Relaxed crystal structures

TlAgS (P4/nmm), relaxed in r2SCAN+rVV10:
{"group": "P4/nmm", "origin": 2, "cell": {"a": 4.147, "c": 8.063}, "sites": [["Ag", "2a", 0.75, 0.25, 0], ["S", "2c", 0.25, 0.25, 0.2092], ["Tl", "2c", 0.25, 0.25, 0.6514]]}

TlAuS (Cmcm), relaxed in r2SCAN+rVV10:
{"group": "Cmcm", "cell": {"a": 6.287, "b": 7.617, "c": 6.524}, "sites": [["Au", "4a", 0, 0, 0], ["S", "4c", 0, 0.2173, 0.25], ["Tl", "4c", 0, 0.6439, 0.25]]}

TlAuS (Pnma), relaxed in r2SCAN+rVV10:
{"group": "Pbnm", "cell": {"a": 6.636, "b": 6.977, "c": 6.543}, "sites": [["Au", "4a", 0, 0, 0], ["S", "4c", 0.1272, 0.2033, 0.25], ["Tl", "4c", 0.9255, 0.6132, 0.25]]}

CuAuS (Cmcm), relaxed in r2SCAN+rVV10:
{"group": "Cmcm", "cell": {"a": 3.91, "b": 6.964, "c": 7.989}, "sites": [["Au", "4a", 0, 0, 0], ["Cu", "4c", 0, 0.4958, 0.25], ["S", "4c", 0, 0.8223, 0.25]]}

TlCuS (Pnma), relaxed in r2SCAN+rVV10:
{"group": "Pbnm", "cell": {"a": 6.733, "b": 7.708, "c": 5.217}, "sites": [["Cu", "4a", 0, 0, 0], ["S", "4c", 0.15, 0.1797, 0.25], ["Tl", "4c", 0.8986, 0.6076, 0.25]]}
